Relaxed structures from a DFT study of these cases:
- MoO2Cl2 adsorbed on a full inhibitor layer of (diethylamino)trimethylsilane (bound by SiMe3(NEt2) + H* → SiC3H9* + C4H11N; 2.8 per nm²) on amorphous SiO2 with 4.1 OH per nm²
- the reaction O-H* + MoO2Cl2 → O-MoO2Cl* + HCl at a full inhibitor layer of (diethylamino)trimethylsilane (bound by SiMe3(NEt2) + H* → SiC3H9* + C4H11N; 2.8 per nm²) on amorphous SiO2 with 4.1 OH per nm²
- the reaction O-[C3H9Si]* + MoO2Cl2 → O-MoOCl2(O[C3H9Si])* at a full inhibitor layer of (diethylamino)trimethylsilane (bound by SiMe3(NEt2) + H* → SiC3H9* + C4H11N; 2.8 per nm²) on amorphous SiO2 with 4.1 OH per nm²
- MoO2Cl2 adsorbed on a full inhibitor layer of (diethylamino)trimethylsilane (bound by SiMe3(NEt2) + H* → SiC3H9* + C4H11N; 2.8 per nm²), less one molecule per cell, on amorphous SiO2 with 4.1 OH per nm²
- the reaction O-H* + MoO2Cl2 → O-MoO2Cl* + HCl at a full inhibitor layer of (diethylamino)trimethylsilane (bound by SiMe3(NEt2) + H* → SiC3H9* + C4H11N; 2.8 per nm²), less one molecule per cell, on amorphous SiO2 with 4.1 OH per nm²
- the reaction O-[C3H9Si]* + MoO2Cl2 → O-MoO2Cl* + [C3H9Si]Cl at a full inhibitor layer of (diethylamino)trimethylsilane (bound by SiMe3(NEt2) + H* → SiC3H9* + C4H11N; 2.8 per nm²), less one molecule per cell, on amorphous SiO2 with 4.1 OH per nm²

They can include metastable forms and reference structures, such as a clean host or a free molecule. Learned potentials proposed many of the starting structures, and made any amorphous part.

A slab (C9Cl2H36MoO62Si32), relaxed in r2SCAN+rVV10 with the first 34 atoms held:
142
Lattice="12.0481 0 0 -0.1842 12.0409 0 0 0 27.5" pbc="T T F"
H 6.495 8.504 6
H 1.397 2.37 6.221
H 5.891 4.253 6.189
H 11.44 11.547 6.235
O 0.269 11.591 6.618
O 0.771 2.226 6.933
O 8.161 3.645 7.092
H 10.633 4.226 7.212
Si 6.606 3.958 7.436
Si 6.571 8.685 7.449
Si 0.771 0.764 7.654
O 7.192 10.182 7.743
H 2.94 4.14 7.884
Si 9.444 3.98 8.027
O 5.941 2.668 8.148
O 7.549 7.546 8.092
O 5.076 8.57 8.086
O 2.237 0.405 8.21
O 6.488 5.182 8.481
O 9.145 0.083 8.704
O 11.695 0.874 8.784
O 9.067 5.368 8.81
O 3.884 10.753 8.875
O 9.703 2.679 8.951
Si 7.654 6.183 8.968
Si 7.948 10.878 9
Si 3.326 0.06 9.347
Si 10.2 1.178 9.301
Si 4.285 9.267 9.312
O 8.806 9.659 9.647
O 2.968 8.441 9.835
O 6.863 11.426 10.101
O 5.329 9.28 10.562
O 2.308 11.819 10.685
Si 3.012 4.304 9.331
O 3.017 5.899 9.472
O 4.471 1.163 9.662
Si 5.36 2.517 9.661
O 4.377 3.745 9.989
O 1.799 3.612 10.157
O 7.275 6.461 10.508
Si 2.85 7.026 10.586
O 6.541 2.638 10.773
O 10.341 1.094 10.906
Si 9.214 9.477 11.209
O 1.412 6.786 11.304
O 10.697 10.008 11.485
O 11.744 3.269 11.565
O 4.133 7.045 11.595
O 9.055 3.18 11.747
Si 1.311 3.324 11.677
O 9.009 7.956 11.698
Si 7.118 11.474 11.72
Si 10.46 2.36 11.924
Si 7.666 7.081 11.932
Si 4.973 8.412 11.923
Si 7.614 2.458 11.972
Si 1.998 0.303 12.128
O 7.912 0.875 12.069
O 8.205 10.363 12.092
O 1.987 1.936 12.214
O 0.305 11.857 12.342
O 6.412 7.965 12.531
O 1.715 4.578 12.66
Si 1.191 6.121 12.777
Si 11.404 10.642 12.796
O 5.921 11.222 12.784
O 3.999 9.267 12.883
O 7.974 5.931 13.015
O 0.261 9.409 13.334
O 2.735 11.627 13.256
O 10.704 1.856 13.428
O 11.733 6.098 13.402
O 7.116 2.864 13.459
O 1.941 7.21 13.734
O 10.33 11.287 13.841
Si 3.363 10.303 13.957
Si 1.155 8.515 14.348
Si 5.943 11.323 14.433
Si 10.253 0.73 14.503
H 4.399 3.318 14.597
Si 8.328 6.15 14.587
H 5.207 4.888 14.676
O 9.664 7.081 14.659
O 6.132 0.847 14.822
Si 7.314 1.939 14.798
H 6.585 7.508 14.826
O 8.71 1.119 14.852
Si 11.199 6.651 14.85
O 2.296 9.508 14.888
O 4.519 10.771 14.958
O 7.111 10.488 15.142
C 4.663 4.146 15.263
O 8.774 4.799 15.349
O 7.079 6.855 15.332
O 0.071 7.878 15.377
H 3.731 4.604 15.601
H 8.13 4.158 15.727
O 11.109 0.821 15.834
H 10.436 4.971 16.023
O 11.272 5.492 16.022
O 7.106 2.911 16.079
H 9.304 8.683 16.284
H 1.672 11.549 16.323
H 1.766 2.44 16.432
H 9.919 10.32 16.481
H 0.255 3.275 16.745
Si 5.653 3.539 16.717
Si 7.469 10.256 16.777
C 9.196 9.597 16.866
H 4.464 1.367 16.989
C 0.917 2.492 17.119
H 6.251 8.101 17.133
H 0.482 10.527 17.141
Si -0.008 0.876 17.198
Cl 1.948 5.889 17.184
C 0.996 11.492 17.177
H 8.23 0.589 17.331
H 6.728 5.669 17.413
H 5.193 9.502 17.361
C 6.202 9.115 17.523
H 6.52 0.246 17.623
C 4.717 2.217 17.627
C 7.343 11.876 17.686
C 6.175 4.865 17.9
H 9.469 9.367 17.899
H 3.783 2.656 17.987
H 1.3 2.79 18.099
H 1.612 11.5 18.08
Mo -0.063 5.801 18.304
O 11.372 7.359 18.349
H 5.294 5.309 18.372
H 5.266 1.854 18.498
Cl 10.176 4.365 18.466
H 6.363 9.061 18.604
C 10.932 0.762 18.683
H 10.145 1.517 18.672
H 6.801 4.445 18.691
H 7.557 11.7 18.745
H 10.277 11.819 18.737
H 11.512 0.903 19.599
O 0.55 5.533 19.843

A slab (C9H36O60Si32), relaxed in r2SCAN+rVV10 with the first 34 atoms held:
137
Lattice="12.0481 0 0 -0.1842 12.0409 0 0 0 27.5" pbc="T T F"
H 6.495 8.504 6
H 1.397 2.37 6.221
H 5.891 4.253 6.189
H 11.44 11.547 6.235
O 0.269 11.591 6.618
O 0.771 2.226 6.933
O 8.161 3.645 7.092
H 10.633 4.226 7.212
Si 6.606 3.958 7.436
Si 6.571 8.685 7.449
Si 0.771 0.764 7.654
O 7.192 10.182 7.743
H 2.94 4.14 7.884
Si 9.444 3.98 8.027
O 5.941 2.668 8.148
O 7.549 7.546 8.092
O 5.076 8.57 8.086
O 2.237 0.405 8.21
O 6.488 5.182 8.481
O 9.145 0.083 8.704
O 11.695 0.874 8.784
O 9.067 5.368 8.81
O 3.884 10.753 8.875
O 9.703 2.679 8.951
Si 7.654 6.183 8.968
Si 7.948 10.878 9
Si 3.326 0.06 9.347
Si 10.2 1.178 9.301
Si 4.285 9.267 9.312
O 8.806 9.659 9.647
O 2.968 8.441 9.835
O 6.863 11.426 10.101
O 5.329 9.28 10.562
O 2.308 11.819 10.685
Si 3.013 4.302 9.327
O 3.04 5.898 9.452
O 4.472 1.161 9.661
Si 5.356 2.516 9.656
O 4.373 3.74 9.99
O 1.795 3.616 10.149
O 7.289 6.453 10.516
Si 2.86 7.019 10.569
O 6.542 2.639 10.759
O 10.337 1.099 10.907
Si 9.213 9.479 11.211
O 1.414 6.775 11.26
O 10.693 10.013 11.501
O 11.738 3.275 11.556
O 4.139 7.038 11.584
O 9.041 3.186 11.745
Si 1.306 3.326 11.669
O 9.007 7.962 11.704
Si 7.114 11.476 11.719
Si 10.451 2.374 11.916
Si 7.671 7.079 11.943
Si 4.971 8.406 11.919
Si 7.601 2.464 11.965
Si 1.994 0.294 12.13
O 7.898 0.88 12.071
O 8.204 10.369 12.091
O 1.97 1.929 12.201
O 0.31 11.832 12.372
O 6.41 7.963 12.531
O 1.717 4.583 12.642
Si 1.185 6.13 12.737
Si 11.38 10.639 12.827
O 5.916 11.215 12.782
O 3.991 9.258 12.877
O 7.985 5.952 13.046
O 11.727 6.135 13.334
O 2.741 11.624 13.256
O 10.69 1.877 13.423
O 7.071 2.877 13.44
O 0.184 9.395 13.416
O 1.946 7.223 13.686
O 10.3 11.315 13.847
Si 3.353 10.287 13.955
Si 1.134 8.482 14.363
Si 5.928 11.325 14.427
Si 10.21 0.761 14.493
Si 8.352 6.16 14.621
H 4.248 3.517 14.671
O 9.713 7.037 14.717
O 6.085 0.852 14.804
O 8.664 1.149 14.827
Si 7.26 1.951 14.776
H 5.204 5 14.78
H 6.63 7.547 14.82
H 1.891 1.8 14.938
Si 11.244 6.541 14.86
O 2.27 9.505 14.883
O 4.52 10.74 14.956
O 7.122 10.534 15.147
H 0.811 3.186 15.173
C 4.613 4.286 15.357
O 8.726 4.79 15.386
O 7.116 6.91 15.356
O 0.134 7.761 15.415
C 1.374 2.404 15.687
H 8.048 4.161 15.712
H 3.74 4.817 15.746
O 11.024 0.861 15.856
H 10.57 4.778 15.925
O 11.39 5.295 15.876
O 7.029 2.916 16.059
H 2.137 2.9 16.29
H 9.263 8.59 16.369
H 9.963 10.207 16.352
H 1.331 11.284 16.556
Si 5.614 3.554 16.743
Si 0.264 1.372 16.762
C 9.223 9.57 16.841
Si 7.531 10.316 16.766
H 4.408 1.388 16.936
H 6.169 8.259 17.11
H 8.564 0.551 17.349
C 0.959 11.895 17.382
H 6.807 0.467 17.531
H 6.736 5.64 17.47
H 5.244 9.72 17.488
C 4.68 2.201 17.614
C 6.227 9.25 17.56
C 7.553 11.953 17.661
H 11.138 3.277 17.829
H 9.524 9.457 17.887
H 2.001 0.124 18.002
H 3.756 2.613 18.029
C 6.2 4.826 17.959
H 0.294 11.27 17.983
C 11.621 2.363 18.178
H 5.252 1.785 18.445
H 5.348 5.264 18.486
H 6.455 9.118 18.622
H 10.885 1.781 18.739
H 6.857 4.375 18.706
H 7.667 11.758 18.732
H 0.364 2.658 18.873

A slab (C9Cl2H36MoO62Si32), relaxed in r2SCAN+rVV10 with the first 34 atoms held:
142
Lattice="12.0481 0 0 -0.1842 12.0409 0 0 0 27.5" pbc="T T F"
H 6.495 8.504 6
H 1.397 2.37 6.221
H 5.891 4.253 6.189
H 11.44 11.547 6.235
O 0.269 11.591 6.618
O 0.771 2.226 6.933
O 8.161 3.645 7.092
H 10.633 4.226 7.212
Si 6.606 3.958 7.436
Si 6.571 8.685 7.449
Si 0.771 0.764 7.654
O 7.192 10.182 7.743
H 2.94 4.14 7.884
Si 9.444 3.98 8.027
O 5.941 2.668 8.148
O 7.549 7.546 8.092
O 5.076 8.57 8.086
O 2.237 0.405 8.21
O 6.488 5.182 8.481
O 9.145 0.083 8.704
O 11.695 0.874 8.784
O 9.067 5.368 8.81
O 3.884 10.753 8.875
O 9.703 2.679 8.951
Si 7.654 6.183 8.968
Si 7.948 10.878 9
Si 3.326 0.06 9.347
Si 10.2 1.178 9.301
Si 4.285 9.267 9.312
O 8.806 9.659 9.647
O 2.968 8.441 9.835
O 6.863 11.426 10.101
O 5.329 9.28 10.562
O 2.308 11.819 10.685
Si 3.014 4.304 9.33
O 3.033 5.9 9.464
O 4.471 1.162 9.662
Si 5.358 2.515 9.657
O 4.376 3.741 9.991
O 1.797 3.623 10.157
O 7.303 6.446 10.522
Si 2.858 7.024 10.578
O 6.547 2.637 10.758
O 10.341 1.096 10.907
Si 9.221 9.477 11.206
O 1.413 6.783 11.281
O 10.705 10.015 11.463
O 11.744 3.271 11.566
O 4.136 7.043 11.592
O 9.052 3.182 11.741
Si 1.311 3.331 11.678
O 9.018 7.96 11.71
Si 7.122 11.471 11.719
Si 10.458 2.365 11.923
Si 7.676 7.081 11.949
Si 4.973 8.411 11.921
Si 7.61 2.461 11.962
Si 2.004 0.308 12.129
O 7.902 0.877 12.071
O 8.215 10.366 12.086
O 1.989 1.942 12.209
O 0.313 11.861 12.361
O 6.417 7.973 12.522
O 1.712 4.588 12.657
Si 1.187 6.133 12.756
Si 11.386 10.655 12.786
O 5.932 11.196 12.785
O 3.99 9.265 12.875
O 7.985 5.97 13.077
O 0.222 9.417 13.347
O 2.756 11.643 13.252
O 10.695 1.865 13.428
O 7.092 2.882 13.437
O 11.722 6.117 13.366
O 1.926 7.234 13.71
O 10.281 11.299 13.793
Si 3.371 10.309 13.951
Si 1.148 8.536 14.338
Si 5.951 11.316 14.431
Si 10.211 0.732 14.483
H 4.25 3.257 14.475
H 5.092 4.811 14.555
Si 8.297 6.228 14.656
O 6.105 0.845 14.787
O 8.677 1.158 14.835
Si 7.269 1.955 14.775
O 9.705 7.033 14.76
H 6.709 7.792 14.809
Si 11.242 6.609 14.85
O 2.278 9.541 14.877
O 4.536 10.745 14.956
H 1.753 2.01 15.134
C 4.52 4.083 15.138
O 7.135 10.517 15.159
O 7.098 7.079 15.328
O 0.088 7.885 15.387
H 0.551 3.263 15.461
H 3.599 4.574 15.46
O 8.584 4.901 15.527
H 7.91 4.208 15.728
O 11.045 0.741 15.83
C 1.189 2.509 15.928
O 6.987 2.93 16.041
O 11.552 5.501 16.002
H 9.945 10.119 16.342
H 9.209 8.526 16.547
H 1.529 11.405 16.512
H 1.909 3.024 16.567
Si 5.483 3.506 16.62
O 2.2 6.159 16.783
Si 7.521 10.325 16.797
Si 0.167 1.273 16.876
H 4.374 1.292 16.883
C 9.201 9.553 16.907
H 9.185 5.277 17.168
H 6.1 8.308 17.156
H 8.575 0.567 17.337
H 6.382 5.726 17.275
Mo 0.66 5.979 17.442
C 1.003 11.839 17.366
H 6.817 0.499 17.511
C 4.615 2.138 17.53
H 5.218 9.797 17.524
C 6.19 9.301 17.596
C 7.557 11.98 17.653
C 5.887 4.894 17.777
H 0.376 11.056 17.801
H 3.678 2.527 17.941
H 9.519 9.539 17.954
H 1.939 0.072 18.11
H 10.697 2.824 18.073
H 4.957 5.28 18.204
C 11.317 1.966 18.343
H 5.208 1.778 18.373
Cl 9.542 5.668 18.372
O 0.785 4.668 18.48
H 6.522 4.559 18.6
Cl 0.31 7.828 18.7
H 6.419 9.174 18.658
H 7.663 11.803 18.727
H 10.663 1.197 18.763
H 12.002 2.294 19.126

A slab (C9ClH35MoO62Si32), relaxed in r2SCAN+rVV10 with the first 34 atoms held:
140
Lattice="12.0481 0 0 -0.1842 12.0409 0 0 0 27.5" pbc="T T F"
H 6.495 8.504 6
H 1.397 2.37 6.221
H 5.891 4.253 6.189
H 11.44 11.547 6.235
O 0.269 11.591 6.618
O 0.771 2.226 6.933
O 8.161 3.645 7.092
H 10.633 4.226 7.212
Si 6.606 3.958 7.436
Si 6.571 8.685 7.449
Si 0.771 0.764 7.654
O 7.192 10.182 7.743
H 2.94 4.14 7.884
Si 9.444 3.98 8.027
O 5.941 2.668 8.148
O 7.549 7.546 8.092
O 5.076 8.57 8.086
O 2.237 0.405 8.21
O 6.488 5.182 8.481
O 9.145 0.083 8.704
O 11.695 0.874 8.784
O 9.067 5.368 8.81
O 3.884 10.753 8.875
O 9.703 2.679 8.951
Si 7.654 6.183 8.968
Si 7.948 10.878 9
Si 3.326 0.06 9.347
Si 10.2 1.178 9.301
Si 4.285 9.267 9.312
O 8.806 9.659 9.647
O 2.968 8.441 9.835
O 6.863 11.426 10.101
O 5.329 9.28 10.562
O 2.308 11.819 10.685
Si 3.01 4.303 9.33
O 3.02 5.898 9.469
O 4.47 1.163 9.662
Si 5.358 2.517 9.659
O 4.374 3.743 9.989
O 1.793 3.617 10.155
O 7.301 6.46 10.517
Si 2.854 7.025 10.582
O 6.544 2.639 10.764
O 10.346 1.102 10.907
Si 9.222 9.481 11.204
O 1.412 6.785 11.295
O 10.707 10.025 11.453
O 11.745 3.278 11.579
O 4.135 7.043 11.593
Si 1.313 3.329 11.678
O 9.024 7.967 11.711
Si 7.122 11.472 11.718
O 9.048 3.182 11.752
Si 10.457 2.368 11.926
Si 7.685 7.082 11.948
Si 4.977 8.408 11.922
Si 7.605 2.46 11.971
Si 2.01 0.308 12.13
O 7.906 0.876 12.066
O 8.214 10.367 12.087
O 1.991 1.941 12.208
O 0.321 11.855 12.368
O 6.416 7.959 12.531
O 1.733 4.585 12.654
Si 1.202 6.125 12.769
Si 11.393 10.648 12.779
O 5.928 11.2 12.78
O 3.989 9.261 12.875
O 8.016 5.953 13.042
O 2.769 11.649 13.25
O 0.224 9.399 13.327
O 10.698 1.853 13.426
O 7.082 2.864 13.449
O 11.751 6.078 13.414
O 1.934 7.234 13.72
O 10.29 11.283 13.796
Si 3.373 10.311 13.949
Si 1.151 8.539 14.334
Si 5.951 11.311 14.426
Si 10.215 0.718 14.476
H 4.254 3.405 14.617
Si 8.36 6.084 14.631
H 5.233 4.877 14.661
O 6.106 0.835 14.798
O 8.68 1.128 14.83
Si 7.277 1.938 14.786
O 9.718 6.981 14.777
H 6.625 7.46 14.843
Si 11.259 6.597 14.883
O 2.268 9.558 14.874
O 4.54 10.734 14.956
H 1.765 1.926 15.099
O 7.138 10.506 15.142
H 0.622 3.263 15.28
C 4.623 4.203 15.267
O 8.762 4.708 15.337
O 7.126 6.83 15.372
O 0.087 7.9 15.39
H 3.761 4.773 15.623
H 8.101 4.109 15.736
O 11.064 0.73 15.818
C 1.208 2.521 15.829
O 7.034 2.882 16.079
O 11.626 5.539 16.085
H 1.939 3.051 16.444
H 9.939 10.108 16.363
H 9.205 8.506 16.477
Si 5.588 3.522 16.704
O 2.319 6.486 16.715
Si 7.503 10.276 16.771
Si 0.098 1.431 16.855
H 4.363 1.366 16.896
C 9.186 9.514 16.887
H 1.429 11.516 16.879
H 6.087 8.24 17.052
H 8.515 0.518 17.351
H 6.654 5.637 17.437
Mo 0.828 6.094 17.395
H 6.761 0.417 17.535
C 6.179 9.213 17.534
H 5.207 9.709 17.495
C 1.059 0.042 17.632
C 4.633 2.182 17.57
H 10.595 3.183 17.647
C 7.511 11.912 17.665
C 6.111 4.822 17.917
H 9.48 9.458 17.939
H 3.708 2.609 17.969
C 11.141 2.358 18.112
H 0.206 11.387 18.145
H 1.78 0.414 18.363
H 5.187 1.767 18.414
O 1.115 4.772 18.391
H 5.23 5.254 18.398
H 10.409 1.684 18.567
H 6.418 9.034 18.586
H 6.743 4.393 18.698
Cl 0.111 7.769 18.728
H 7.628 11.719 18.736
H 11.762 2.771 18.907

A slab (C9H36O60Si32), relaxed in r2SCAN+rVV10 with the first 34 atoms held:
137
Lattice="12.0481 0 0 -0.1842 12.0409 0 0 0 27.5" pbc="T T F"
H 6.495 8.504 6
H 1.397 2.37 6.221
H 5.891 4.253 6.189
H 11.44 11.547 6.235
O 0.269 11.591 6.618
O 0.771 2.226 6.933
O 8.161 3.645 7.092
H 10.633 4.226 7.212
Si 6.606 3.958 7.436
Si 6.571 8.685 7.449
Si 0.771 0.764 7.654
O 7.192 10.182 7.743
H 2.94 4.14 7.884
Si 9.444 3.98 8.027
O 5.941 2.668 8.148
O 7.549 7.546 8.092
O 5.076 8.57 8.086
O 2.237 0.405 8.21
O 6.488 5.182 8.481
O 9.145 0.083 8.704
O 11.695 0.874 8.784
O 9.067 5.368 8.81
O 3.884 10.753 8.875
O 9.703 2.679 8.951
Si 7.654 6.183 8.968
Si 7.948 10.878 9
Si 3.326 0.06 9.347
Si 10.2 1.178 9.301
Si 4.285 9.267 9.312
O 8.806 9.659 9.647
O 2.968 8.441 9.835
O 6.863 11.426 10.101
O 5.329 9.28 10.562
O 2.308 11.819 10.685
Si 3.012 4.302 9.327
O 3.04 5.898 9.451
O 4.471 1.161 9.661
Si 5.356 2.516 9.656
O 4.373 3.74 9.99
O 1.796 3.615 10.149
O 7.288 6.452 10.515
Si 2.86 7.019 10.568
O 6.541 2.639 10.759
O 10.335 1.099 10.907
Si 9.211 9.479 11.212
O 1.414 6.775 11.258
O 10.691 10.013 11.504
O 11.737 3.274 11.554
O 4.139 7.037 11.583
O 9.04 3.186 11.746
Si 1.305 3.324 11.669
O 9.007 7.961 11.703
Si 7.113 11.476 11.72
Si 10.45 2.373 11.916
Si 7.67 7.077 11.942
Si 4.972 8.405 11.919
Si 7.6 2.463 11.966
Si 1.993 0.293 12.13
O 7.898 0.88 12.07
O 8.202 10.367 12.092
O 1.97 1.928 12.201
O 0.308 11.832 12.369
O 6.41 7.962 12.53
O 1.714 4.582 12.641
Si 1.182 6.129 12.735
Si 11.38 10.64 12.828
O 5.915 11.217 12.782
O 3.991 9.255 12.878
O 7.984 5.949 13.045
O 11.723 6.139 13.328
O 2.738 11.619 13.255
O 10.69 1.877 13.424
O 7.069 2.876 13.441
O 0.187 9.397 13.417
O 1.944 7.22 13.685
O 10.302 11.316 13.851
Si 3.352 10.284 13.955
Si 1.133 8.479 14.363
Si 5.927 11.325 14.428
Si 10.208 0.763 14.495
Si 8.348 6.158 14.62
H 4.254 3.474 14.668
O 9.71 7.035 14.716
O 6.082 0.852 14.807
O 8.661 1.147 14.823
Si 7.258 1.951 14.778
H 5.198 4.966 14.76
H 6.639 7.562 14.821
H 1.85 1.811 14.906
Si 11.24 6.539 14.855
O 2.273 9.498 14.883
O 4.518 10.738 14.956
O 7.12 10.533 15.146
H 0.813 3.212 15.244
C 4.608 4.257 15.344
O 8.72 4.791 15.388
O 7.112 6.912 15.352
O 0.13 7.758 15.412
C 1.375 2.393 15.7
H 8.044 4.159 15.715
H 3.728 4.788 15.719
O 11.015 0.87 15.861
H 10.567 4.777 15.926
O 11.389 5.29 15.867
O 7.03 2.915 16.062
H 2.172 2.84 16.298
H 9.294 8.627 16.324
H 9.972 10.253 16.37
H 1.289 11.235 16.471
Si 5.611 3.551 16.742
Si 0.275 1.339 16.763
C 9.236 9.589 16.829
Si 7.536 10.315 16.764
H 4.401 1.387 16.967
H 6.222 8.231 17.137
H 8.519 0.574 17.338
C 0.967 11.841 17.322
H 6.721 5.65 17.447
H 5.253 9.678 17.455
H 6.771 0.43 17.569
C 4.688 2.204 17.633
C 6.246 9.235 17.56
C 7.538 11.947 17.667
H 2.046 0.048 17.9
H 11.205 3.238 17.891
C 6.186 4.84 17.944
H 9.528 9.442 17.873
H 0.326 11.217 17.95
H 3.774 2.622 18.065
C 11.658 2.297 18.212
H 5.276 1.793 18.457
H 5.331 5.282 18.461
H 6.456 9.139 18.629
H 10.899 1.719 18.744
H 6.841 4.402 18.7
H 7.689 11.748 18.732
H 0.402 2.542 18.923

A slab (C9Cl2H36MoO62Si32), relaxed in r2SCAN+rVV10 with the first 34 atoms held:
142
Lattice="12.0481 0 0 -0.1842 12.0409 0 0 0 27.5" pbc="T T F"
H 6.495 8.504 6
H 1.397 2.37 6.221
H 5.891 4.253 6.189
H 11.44 11.547 6.235
O 0.269 11.591 6.618
O 0.771 2.226 6.933
O 8.161 3.645 7.092
H 10.633 4.226 7.212
Si 6.606 3.958 7.436
Si 6.571 8.685 7.449
Si 0.771 0.764 7.654
O 7.192 10.182 7.743
H 2.94 4.14 7.884
Si 9.444 3.98 8.027
O 5.941 2.668 8.148
O 7.549 7.546 8.092
O 5.076 8.57 8.086
O 2.237 0.405 8.21
O 6.488 5.182 8.481
O 9.145 0.083 8.704
O 11.695 0.874 8.784
O 9.067 5.368 8.81
O 3.884 10.753 8.875
O 9.703 2.679 8.951
Si 7.654 6.183 8.968
Si 7.948 10.878 9
Si 3.326 0.06 9.347
Si 10.2 1.178 9.301
Si 4.285 9.267 9.312
O 8.806 9.659 9.647
O 2.968 8.441 9.835
O 6.863 11.426 10.101
O 5.329 9.28 10.562
O 2.308 11.819 10.685
Si 2.998 4.295 9.327
O 3.022 5.891 9.453
O 4.479 1.16 9.667
Si 5.359 2.522 9.669
O 4.36 3.737 9.99
O 1.776 3.599 10.138
O 7.307 6.452 10.516
Si 2.862 7.017 10.568
O 6.517 2.677 10.817
O 10.308 1.074 10.909
Si 9.249 9.497 11.197
O 1.418 6.774 11.265
O 10.742 10.003 11.456
O 11.732 3.214 11.587
O 4.151 7.027 11.57
Si 1.301 3.294 11.662
O 9.032 7.985 11.699
Si 7.112 11.452 11.726
O 9.04 3.152 11.811
Si 7.676 7.126 11.919
Si 4.966 8.405 11.912
Si 10.444 2.315 11.955
Si 7.582 2.46 12.023
Si 2.016 0.279 12.139
O 7.829 0.876 12.09
O 8.266 10.407 12.085
O 1.994 1.913 12.193
O 0.331 11.815 12.377
O 6.427 8.017 12.476
O 1.707 4.554 12.627
Si 1.175 6.098 12.725
Si 11.44 10.58 12.798
O 5.952 11.124 12.815
O 3.963 9.237 12.86
O 7.995 6.043 13.063
O 11.706 6.12 13.3
O 0.251 9.321 13.335
O 2.753 11.6 13.264
O 10.691 1.778 13.449
O 7.128 2.839 13.557
O 1.954 7.142 13.71
O 10.374 11.199 13.861
Si 3.342 10.25 13.96
Si 1.141 8.419 14.35
Si 10.245 0.633 14.512
H 1.108 1.814 14.537
Si 5.934 11.239 14.462
Si 8.211 6.404 14.637
H 7.32 4.409 14.739
O 6.105 0.77 14.833
O 8.673 0.921 14.776
Si 7.329 1.812 14.849
H 4.967 3.738 14.83
H 3.269 4.199 14.849
Si 11.324 6.404 14.885
O 9.751 6.722 14.933
H 7.281 8.482 14.877
O 2.266 9.449 14.877
O 4.508 10.683 14.967
H 4.508 5.425 15.133
O 7.242 7.559 15.168
O 7.092 10.409 15.218
C 4.237 4.383 15.321
O 7.747 5.014 15.37
O 0.103 7.731 15.384
H 2.5 1.665 15.599
C 1.455 1.977 15.558
H 1.402 3.055 15.731
O 11.782 5.169 15.804
O 10.996 0.743 15.91
H 11.142 4.464 16.009
O 7.209 2.688 16.19
H 1.027 10.789 16.388
O 9.865 3.404 16.515
H 9.324 8.624 16.461
H 9.925 10.285 16.518
Si 0.349 1.048 16.745
H 4.665 1.658 16.925
Si 7.485 10.264 16.876
C 9.209 9.586 16.956
Si 4.128 4.07 17.15
Mo 8.379 3.796 17.246
C 0.864 11.442 17.245
H 6.187 8.178 17.261
H 8.489 0.51 17.405
H 1.781 4.728 17.488
H 6.73 0.442 17.598
H 5.206 9.623 17.559
C 4.178 2.284 17.675
C 6.201 9.185 17.676
C 7.473 11.921 17.719
H 3.168 1.906 17.839
H 2.862 6.093 17.751
H 1.825 11.555 17.753
C 2.739 5.022 17.924
H 0.184 10.93 17.93
Cl 5.865 4.95 18.011
Cl 8.909 5.93 17.985
H 9.487 9.448 18.006
H 11.841 3.089 18.068
C 12.013 2.033 18.275
H 4.729 2.187 18.612
O 8.374 2.969 18.706
H 6.406 9.108 18.747
H 11.119 1.645 18.772
H 7.597 11.741 18.792
H 0.793 1.958 18.986
H 2.692 4.854 19.001
